Relaxed structures from a DFT study of an adatom of O on free-standing monolayer WSe2 (2H) under 2% biaxial tension

They can include metastable forms and reference structures, such as a clean host or a free molecule. Learned potentials proposed many of the starting structures, and made any amorphous part.

A slab (OSe72W36, charge -2, net moment 2 μB), relaxed in HSE06:
109
Lattice="20.1177 0 0 -10.0589 17.4225 0 0 0 19" pbc="T T F"
Se -1.66 4.95 7.741
Se 1.661 4.95 7.741
Se 6.697 7.708 7.73
Se 10.059 7.697 7.732
Se 13.421 7.708 7.73
Se -3.352 7.787 7.721
Se 3.352 7.787 7.721
Se -5.017 10.649 7.716
Se 5.017 10.649 7.716
Se 8.377 10.604 7.721
Se 11.741 10.604 7.721
Se -1.672 10.693 7.717
Se 1.673 10.693 7.717
Se -6.679 13.517 7.745
Se 6.68 13.517 7.745
Se -3.349 13.574 7.743
Se 0 13.589 7.743
Se 3.349 13.574 7.743
Se 6.658 1.931 7.8
Se 10.059 1.932 7.782
Se 13.46 1.931 7.8
Se 4.993 4.808 7.79
Se 8.369 4.806 7.763
Se 11.75 4.806 7.764
Se 15.125 4.808 7.791
Se 0 7.806 7.751
Se 10.059 13.499 7.765
Se -8.399 16.385 7.846
Se 8.399 16.385 7.846
Se -5.057 16.459 7.806
Se -1.69 16.477 7.776
Se 1.69 16.477 7.776
Se 5.058 16.459 7.806
Se 3.244 1.911 7.899
Se 16.874 1.911 7.899
Se 0 1.855 8.211
W 10.059 -0.001 9.413
W 8.368 2.89 9.417
W 11.75 2.89 9.417
W 6.693 5.794 9.392
W 10.059 5.779 9.387
W 13.425 5.794 9.392
W -3.336 5.898 9.394
W 0 5.908 9.42
W 3.337 5.898 9.394
W -5.031 8.725 9.358
W 5.032 8.725 9.358
W 8.377 8.675 9.361
W 11.741 8.675 9.361
W -1.688 8.78 9.366
W 1.689 8.78 9.366
W 10.059 11.544 9.365
W -3.346 11.63 9.365
W 0 11.648 9.367
W 3.347 11.63 9.365
W 6.693 11.571 9.361
W 13.425 11.571 9.361
W 8.34 14.415 9.416
W 11.778 14.415 9.416
W -5.014 14.493 9.405
W -1.676 14.529 9.392
W 1.677 14.529 9.392
W 5.014 14.493 9.404
W -3.362 17.418 9.432
W 3.363 17.418 9.432
W 4.992 2.883 9.454
W 15.126 2.883 9.454
W -1.723 3.2 9.521
W 1.724 3.2 9.521
W -6.732 17.306 9.5
W 6.733 17.306 9.5
W 10.059 17.072 9.625
Se 10.059 1.932 11.05
Se 8.374 4.836 11.033
Se 11.744 4.836 11.033
Se 5.006 4.863 11.037
Se 15.112 4.863 11.037
Se 6.698 7.739 11.006
Se 10.059 7.722 11.004
Se 13.42 7.739 11.006
Se -3.365 7.83 11.016
Se 3.366 7.829 11.015
Se 0 7.863 11.015
Se -5.019 10.641 11.001
Se 5.019 10.641 11
Se 8.375 10.597 10.998
Se 11.744 10.597 10.998
Se -1.675 10.693 11.01
Se 1.675 10.693 11.01
Se 10.059 13.44 11.022
Se -6.663 13.454 11.033
Se -3.338 13.537 11.029
Se 3.338 13.537 11.029
Se 6.663 13.454 11.033
Se 0 13.563 11.023
Se -1.672 16.448 11.049
Se 1.673 16.448 11.049
Se 3.281 1.908 11.087
Se 6.689 1.933 11.072
Se 13.429 1.932 11.072
Se 16.837 1.908 11.087
Se -1.718 5.097 11.141
Se 1.718 5.097 11.141
Se -4.997 16.401 11.086
Se 4.997 16.401 11.086
Se -8.283 16.204 11.161
Se 8.283 16.204 11.161
O 0 0.836 11.254
Se 0 2.577 11.284

A slab (OSe72W36, charge -1, net moment 1 μB), relaxed in HSE06:
109
Lattice="20.1177 0 0 -10.0589 17.4225 0 0 0 19" pbc="T T F"
Se 8.363 4.806 7.746
Se 11.735 4.807 7.738
Se 1.671 4.941 7.73
Se 6.694 7.712 7.714
Se 10.052 7.701 7.712
Se 13.414 7.707 7.709
Se -3.348 7.751 7.709
Se -0.003 7.775 7.743
Se 3.354 7.783 7.713
Se -5.017 10.631 7.7
Se 8.372 10.612 7.704
Se 11.736 10.607 7.698
Se -1.671 10.67 7.707
Se 1.675 10.679 7.709
Se 5.02 10.655 7.704
Se -6.683 13.513 7.727
Se 6.687 13.535 7.728
Se 10.046 13.509 7.741
Se -3.348 13.56 7.726
Se 0.003 13.577 7.73
Se 3.358 13.577 7.734
Se 6.66 1.926 7.784
Se 10.05 1.927 7.763
Se 13.435 1.925 7.777
Se 16.827 1.931 7.837
Se 4.997 4.808 7.778
Se 15.105 4.804 7.767
Se -1.659 4.864 7.774
Se -8.4 16.388 7.834
Se 8.414 16.429 7.842
Se -5.053 16.452 7.785
Se -1.689 16.468 7.761
Se 1.689 16.47 7.757
Se 5.079 16.48 7.813
Se 3.265 1.91 7.882
Se 0.055 1.862 8.161
W 5.035 8.729 9.347
W 8.374 8.68 9.344
W 11.735 8.678 9.34
W 15.087 8.702 9.341
W -3.348 11.614 9.349
W 6.696 11.588 9.348
W 10.056 11.554 9.346
W 13.421 11.563 9.341
W 13.412 -0.002 9.417
W 5.001 2.881 9.443
W 8.365 2.887 9.401
W 11.737 2.892 9.397
W 15.103 2.881 9.432
W 6.693 5.797 9.378
W 10.053 5.781 9.367
W 13.407 5.792 9.371
W -3.351 5.854 9.38
W 0.009 5.872 9.413
W 3.342 5.892 9.386
W -1.69 8.751 9.355
W 1.686 8.762 9.358
W 0.001 11.634 9.355
W 3.35 11.629 9.355
W 8.343 14.438 9.401
W 11.762 14.408 9.394
W -5.013 14.488 9.386
W -1.677 14.517 9.377
W 1.679 14.528 9.38
W 5.032 14.499 9.394
W -3.363 17.412 9.417
W 0.002 17.415 9.397
W -1.74 3.039 9.508
W 1.747 3.195 9.515
W -6.724 17.305 9.482
W 6.747 17.411 9.493
W 10.076 17.138 9.614
Se 10.053 1.929 11.033
Se 8.373 4.836 11.018
Se 11.73 4.837 11.017
Se 5.014 4.863 11.029
Se 15.085 4.859 11.021
Se 6.7 7.743 10.994
Se 10.055 7.725 10.986
Se 13.41 7.736 10.987
Se -3.366 7.793 11.001
Se -0.006 7.834 11.006
Se 3.37 7.827 11.007
Se -5.022 10.624 10.982
Se 5.025 10.648 10.99
Se 8.375 10.604 10.982
Se 11.739 10.599 10.98
Se -1.677 10.673 10.995
Se 1.676 10.682 10.999
Se -6.668 13.449 11.01
Se 10.05 13.447 11.009
Se -3.34 13.525 11.012
Se 3.346 13.542 11.016
Se 6.676 13.472 11.026
Se 0.001 13.553 11.009
Se -1.672 16.44 11.033
Se 1.671 16.445 11.039
Se 3.302 1.899 11.081
Se 6.695 1.926 11.06
Se 13.403 1.932 11.055
Se 16.771 1.947 11.118
Se -1.725 5.004 11.09
Se 1.728 5.091 11.137
Se -8.284 16.2 11.128
Se 8.303 16.249 11.14
Se -4.995 16.392 11.072
Se 5.016 16.426 11.06
O 0.076 0.833 11.302
Se 0.038 2.569 11.292

A slab (OSe72W36, charge +1, net moment 1 μB), relaxed in rev-vdW-DF2:
109
Lattice="20.2228 0 0 -10.1114 17.5135 0 0 0 19" pbc="T T F"
Se 6.721 1.942 7.726
Se 10.112 1.937 7.706
Se 13.498 1.939 7.726
Se 5.049 4.837 7.712
Se 8.42 4.841 7.689
Se 11.801 4.843 7.688
Se 15.175 4.837 7.712
Se -1.683 4.891 7.72
Se 1.679 4.896 7.716
Se -3.371 7.797 7.664
Se 0.001 7.792 7.696
Se 3.37 7.796 7.665
Se 6.74 7.764 7.661
Se 10.112 7.754 7.659
Se 13.482 7.762 7.661
Se -5.047 10.699 7.654
Se -1.685 10.72 7.665
Se 1.684 10.722 7.665
Se 5.05 10.701 7.656
Se 8.421 10.68 7.654
Se 11.8 10.682 7.654
Se -6.729 13.607 7.681
Se -3.372 13.641 7.687
Se 0.001 13.64 7.683
Se 3.372 13.64 7.687
Se 6.729 13.612 7.684
Se 10.111 13.601 7.69
Se -5.088 16.556 7.748
Se -1.698 16.553 7.709
Se 1.697 16.555 7.71
Se 3.327 1.943 7.783
Se 16.891 1.946 7.782
Se -8.453 16.535 7.802
Se 8.453 16.534 7.8
Se 5.095 16.56 7.754
Se 0.001 1.888 8.07
W 6.743 5.837 9.343
W 10.11 5.824 9.336
W 13.48 5.834 9.343
W 8.429 8.737 9.315
W 11.795 8.739 9.315
W -1.694 8.783 9.331
W 1.694 8.786 9.331
W 5.062 8.76 9.317
W 15.16 8.759 9.317
W 6.734 11.649 9.32
W 10.11 11.634 9.32
W 13.492 11.646 9.319
W -3.373 11.68 9.327
W -0.001 11.687 9.331
W 3.373 11.679 9.328
W 6.736 0.002 9.386
W 13.485 0 9.387
W 5.043 2.905 9.401
W 8.427 2.911 9.366
W 11.796 2.913 9.366
W 15.171 2.905 9.402
W -3.382 5.885 9.351
W -0.001 5.87 9.384
W 3.382 5.881 9.352
W 8.405 14.523 9.373
W 11.821 14.522 9.371
W -5.059 14.576 9.364
W -1.682 14.597 9.352
W 1.684 14.6 9.353
W 5.055 14.576 9.366
W -0.002 17.51 9.368
W 1.77 3.071 9.477
W 18.451 3.06 9.478
W -6.747 17.498 9.454
W 6.761 17.505 9.459
W 10.106 17.303 9.602
Se 6.751 1.949 11.045
Se 10.112 1.942 11.027
Se 13.468 1.946 11.046
Se 5.069 4.889 11.018
Se 8.428 4.87 11.007
Se 11.794 4.871 11.007
Se 15.155 4.889 11.017
Se -3.388 7.836 10.995
Se 0 7.847 11
Se 3.387 7.834 10.995
Se 6.746 7.79 10.985
Se 10.113 7.775 10.981
Se 13.477 7.788 10.984
Se -5.052 10.691 10.983
Se -1.689 10.721 10.991
Se 1.688 10.723 10.991
Se 5.055 10.692 10.983
Se 8.422 10.67 10.977
Se 11.8 10.671 10.976
Se -6.716 13.545 11.014
Se 6.716 13.549 11.015
Se 10.113 13.535 11.01
Se -3.362 13.607 11.007
Se 0.001 13.618 11.006
Se 3.361 13.606 11.009
Se -1.681 16.531 11.028
Se 1.679 16.533 11.029
Se 3.373 1.95 11.108
Se 16.84 1.956 11.111
Se -1.749 5.033 11.086
Se 1.747 5.038 11.088
Se -8.331 16.345 11.114
Se 8.333 16.347 11.121
Se -5.028 16.505 11.058
Se 5.034 16.508 11.056
O 0.03 0.835 11.346
Se -0.003 2.607 11.303

A slab (OSe72W36), relaxed in rev-vdW-DF2:
109
Lattice="20.2228 0 0 -10.1114 17.5135 0 0 0 19" pbc="T T F"
Se 3.373 1.947 7.103
Se 6.742 1.946 7.101
Se 10.11 1.946 7.101
Se 13.479 1.947 7.104
Se 0.007 1.972 7.077
Se 16.845 1.972 7.077
Se -1.685 4.87 7.105
Se 1.688 4.873 7.099
Se 5.057 4.866 7.101
Se 8.426 4.865 7.103
Se 11.796 4.866 7.101
Se 15.164 4.873 7.099
Se -3.37 7.786 7.103
Se 0 7.786 7.103
Se 3.37 7.784 7.104
Se 6.741 7.783 7.101
Se 10.112 7.783 7.102
Se 13.483 7.784 7.104
Se -5.054 10.702 7.103
Se -1.685 10.703 7.106
Se 1.683 10.702 7.103
Se 5.051 10.696 7.099
Se 8.426 10.701 7.104
Se 11.802 10.696 7.099
Se -6.737 13.619 7.105
Se -3.369 13.62 7.103
Se -0.002 13.62 7.103
Se 3.366 13.619 7.106
Se 6.722 13.603 7.078
Se 10.13 13.603 7.077
Se -8.401 16.534 7.077
Se -5.048 16.539 7.099
Se -1.685 16.539 7.104
Se 1.677 16.539 7.099
Se 5.03 16.534 7.078
Se 8.426 16.541 7.146
W 0.068 0.04 8.734
W 16.784 0.04 8.735
W 8.426 14.517 8.735
W 6.741 0.001 8.76
W 10.111 0.001 8.76
W 1.68 2.928 8.754
W 5.059 2.921 8.758
W 8.426 2.918 8.76
W 11.793 2.921 8.759
W 15.172 2.928 8.754
W 18.538 2.912 8.752
W 0.004 5.841 8.76
W 3.372 5.838 8.76
W 6.74 5.838 8.76
W 10.112 5.838 8.76
W 13.48 5.838 8.76
W 16.848 5.841 8.76
W -5.054 8.758 8.762
W -1.685 8.756 8.762
W 1.684 8.758 8.762
W 5.057 8.756 8.76
W 8.426 8.753 8.759
W 11.796 8.756 8.76
W -3.371 11.676 8.762
W 0.001 11.676 8.762
W 3.37 11.67 8.76
W 6.731 11.676 8.755
W 10.122 11.676 8.755
W 13.482 11.67 8.76
W -5.051 14.597 8.76
W -1.685 14.593 8.762
W 1.68 14.597 8.76
W 5.062 14.599 8.752
W 11.79 14.599 8.752
W -6.736 17.505 8.754
W 3.365 17.504 8.754
Se 8.427 16.542 10.256
Se 3.37 1.946 10.409
Se 6.741 1.947 10.418
Se 10.111 1.947 10.418
Se 13.483 1.945 10.409
Se 0.005 1.952 10.418
Se 16.848 1.952 10.418
Se -1.685 4.861 10.41
Se 1.687 4.867 10.418
Se 5.056 4.864 10.418
Se 8.426 4.865 10.417
Se 11.796 4.864 10.418
Se 15.165 4.867 10.418
Se -3.37 7.784 10.42
Se 0 7.784 10.42
Se 3.371 7.783 10.418
Se 6.742 7.784 10.418
Se 10.111 7.784 10.418
Se 13.482 7.784 10.418
Se -5.056 10.703 10.42
Se -1.685 10.703 10.419
Se 1.685 10.703 10.42
Se 5.055 10.7 10.419
Se 8.426 10.704 10.409
Se 11.798 10.701 10.419
Se -6.744 13.624 10.41
Se -3.371 13.622 10.42
Se 0 13.622 10.42
Se 3.374 13.624 10.41
Se 6.739 13.615 10.418
Se 10.114 13.616 10.418
Se -8.419 16.542 10.418
Se -5.054 16.541 10.418
Se -1.686 16.541 10.418
Se 1.682 16.541 10.419
Se 5.049 16.542 10.418
O 8.427 16.542 11.923

A slab (OSe72W36, charge -1, net moment 1 μB), relaxed in rev-vdW-DF2:
109
Lattice="20.2228 0 0 -10.1114 17.5135 0 0 0 19" pbc="T T F"
Se 6.713 1.937 7.747
Se 10.111 1.939 7.73
Se 13.511 1.938 7.749
Se 5.038 4.833 7.736
Se 8.42 4.836 7.707
Se 11.805 4.836 7.708
Se 15.188 4.836 7.738
Se -1.677 4.913 7.717
Se 1.674 4.898 7.73
Se 10.112 7.748 7.678
Se -3.37 7.807 7.673
Se -0.001 7.805 7.705
Se 3.367 7.799 7.675
Se 6.736 7.753 7.677
Se 13.488 7.755 7.678
Se -5.047 10.703 7.667
Se -1.683 10.728 7.675
Se 1.681 10.726 7.674
Se 5.045 10.697 7.668
Se 8.421 10.672 7.668
Se 11.802 10.673 7.669
Se -6.725 13.605 7.695
Se -3.374 13.643 7.7
Se -0.002 13.647 7.697
Se 3.37 13.64 7.7
Se 6.723 13.601 7.696
Se 10.114 13.591 7.704
Se -1.699 16.555 7.724
Se 1.695 16.554 7.726
Se 3.314 1.939 7.808
Se 16.909 1.932 7.816
Se -8.453 16.518 7.811
Se 8.45 16.511 7.812
Se -5.096 16.562 7.772
Se 5.088 16.556 7.765
Se -0.015 1.884 8.115
W 8.422 8.731 9.327
W 11.8 8.731 9.327
W -5.06 8.766 9.327
W -1.697 8.796 9.338
W 1.694 8.794 9.338
W 5.058 8.759 9.327
W 6.731 11.639 9.329
W 10.111 11.626 9.33
W 13.492 11.644 9.33
W -3.37 11.681 9.336
W 0 11.693 9.339
W 3.367 11.678 9.336
W 5.038 2.9 9.421
W 8.419 2.911 9.383
W 11.803 2.91 9.383
W 15.186 2.899 9.422
W 6.74 5.827 9.358
W 10.112 5.817 9.352
W 13.484 5.828 9.358
W -3.362 5.903 9.363
W -0.005 5.886 9.392
W 3.368 5.892 9.364
W 8.401 14.502 9.382
W 11.825 14.51 9.382
W -5.057 14.576 9.377
W -1.687 14.601 9.364
W 1.683 14.598 9.364
W 5.051 14.576 9.375
W -3.372 17.509 9.402
W -0.003 17.506 9.382
W 3.372 17.506 9.402
W -1.775 3.117 9.499
W 1.765 3.082 9.498
W -6.768 17.489 9.475
W 6.758 17.466 9.473
W 10.11 17.271 9.602
Se 10.111 1.941 11.036
Se 5.055 4.889 11.026
Se 8.426 4.867 11.02
Se 11.798 4.867 11.02
Se 15.173 4.892 11.024
Se -3.386 7.85 11.005
Se 3.383 7.841 11.004
Se 6.74 7.783 10.993
Se 10.111 7.772 10.988
Se 13.484 7.784 10.992
Se 0 7.862 11.005
Se -5.051 10.695 10.99
Se -1.686 10.729 10.997
Se 1.685 10.727 10.998
Se 5.05 10.69 10.989
Se 8.421 10.664 10.984
Se 11.802 10.665 10.983
Se -6.712 13.541 11.023
Se 6.709 13.537 11.02
Se 10.114 13.527 11.016
Se -3.363 13.606 11.016
Se -0.002 13.621 11.012
Se 3.36 13.603 11.015
Se -1.68 16.529 11.041
Se 1.677 16.528 11.039
Se 3.365 1.946 11.123
Se 6.746 1.942 11.059
Se 13.477 1.942 11.058
Se 16.861 1.935 11.115
Se 1.736 5.048 11.102
Se -1.739 5.067 11.112
Se -8.337 16.331 11.13
Se 8.335 16.323 11.125
Se -5.033 16.506 11.067
Se 5.026 16.499 11.07
O -0.019 0.823 11.333
Se -0.015 2.604 11.305

A slab (OSe72W36, charge -2, net moment 2 μB), relaxed in rev-vdW-DF2:
109
Lattice="20.2228 0 0 -10.1114 17.5135 0 0 0 19" pbc="T T F"
Se 8.415 4.832 7.73
Se 11.808 4.831 7.73
Se -1.67 4.93 7.728
Se 1.671 4.93 7.728
Se 6.732 7.749 7.7
Se 10.111 7.741 7.7
Se 13.491 7.749 7.7
Se -3.367 7.809 7.691
Se 0 7.816 7.725
Se 3.367 7.809 7.691
Se -5.045 10.701 7.684
Se -1.681 10.734 7.688
Se 1.682 10.734 7.689
Se 5.045 10.701 7.685
Se 8.422 10.667 7.689
Se 11.801 10.667 7.688
Se -6.721 13.597 7.718
Se -3.37 13.642 7.717
Se 3.37 13.642 7.718
Se 6.721 13.597 7.718
Se 10.111 13.585 7.734
Se 0 13.65 7.714
Se -1.697 16.557 7.745
Se 1.697 16.557 7.745
Se 6.703 1.937 7.772
Se 10.111 1.939 7.751
Se 13.52 1.937 7.773
Se 5.025 4.832 7.76
Se 15.198 4.832 7.76
Se -8.445 16.498 7.828
Se 8.445 16.498 7.828
Se -5.088 16.552 7.784
Se 5.087 16.551 7.784
Se 3.292 1.926 7.854
Se 16.931 1.925 7.855
Se 0 1.866 8.175
W 8.423 8.727 9.346
W 11.8 8.727 9.346
W -5.055 8.767 9.344
W 5.055 8.766 9.344
W 6.73 11.634 9.348
W 13.493 11.634 9.347
W 5.028 2.9 9.444
W 8.417 2.907 9.404
W 11.806 2.907 9.405
W 15.194 2.9 9.444
W 6.733 5.821 9.378
W 10.112 5.81 9.372
W 13.491 5.821 9.378
W -3.352 5.907 9.382
W 0 5.898 9.412
W 3.353 5.907 9.383
W -1.698 8.808 9.354
W 1.698 8.808 9.354
W 10.112 11.617 9.351
W -3.366 11.68 9.352
W 0 11.695 9.355
W 3.366 11.68 9.352
W 8.391 14.503 9.407
W 11.832 14.503 9.407
W -5.047 14.575 9.395
W -1.684 14.601 9.381
W 1.684 14.601 9.381
W 5.047 14.574 9.396
W -3.376 17.502 9.422
W 0 17.507 9.401
W 3.376 17.502 9.422
W -1.756 3.152 9.518
W 1.756 3.152 9.518
W -6.761 17.437 9.496
W 6.76 17.436 9.497
W 10.111 17.202 9.631
Se 5.04 4.89 11.045
Se 8.422 4.863 11.039
Se 11.801 4.863 11.039
Se 15.183 4.89 11.045
Se 6.735 7.78 11.008
Se 10.112 7.766 11.006
Se 13.488 7.78 11.007
Se -3.382 7.854 11.021
Se 0 7.877 11.018
Se 3.382 7.854 11.021
Se -5.047 10.693 11.006
Se -1.684 10.734 11.014
Se 1.684 10.734 11.014
Se 5.047 10.693 11.006
Se 8.42 10.658 11.002
Se 11.803 10.658 11.002
Se -6.703 13.53 11.039
Se 6.703 13.529 11.04
Se 10.112 13.52 11.033
Se -3.358 13.603 11.032
Se 0 13.622 11.028
Se 3.357 13.603 11.032
Se 3.336 1.928 11.12
Se 6.736 1.94 11.077
Se 10.111 1.94 11.055
Se 13.486 1.94 11.077
Se 16.886 1.928 11.12
Se -1.731 5.084 11.14
Se 1.731 5.084 11.14
Se -5.022 16.493 11.093
Se -1.678 16.528 11.057
Se 1.678 16.528 11.057
Se 5.022 16.492 11.094
Se -8.321 16.306 11.167
Se 8.321 16.306 11.167
O 0 0.81 11.316
Se 0 2.595 11.311
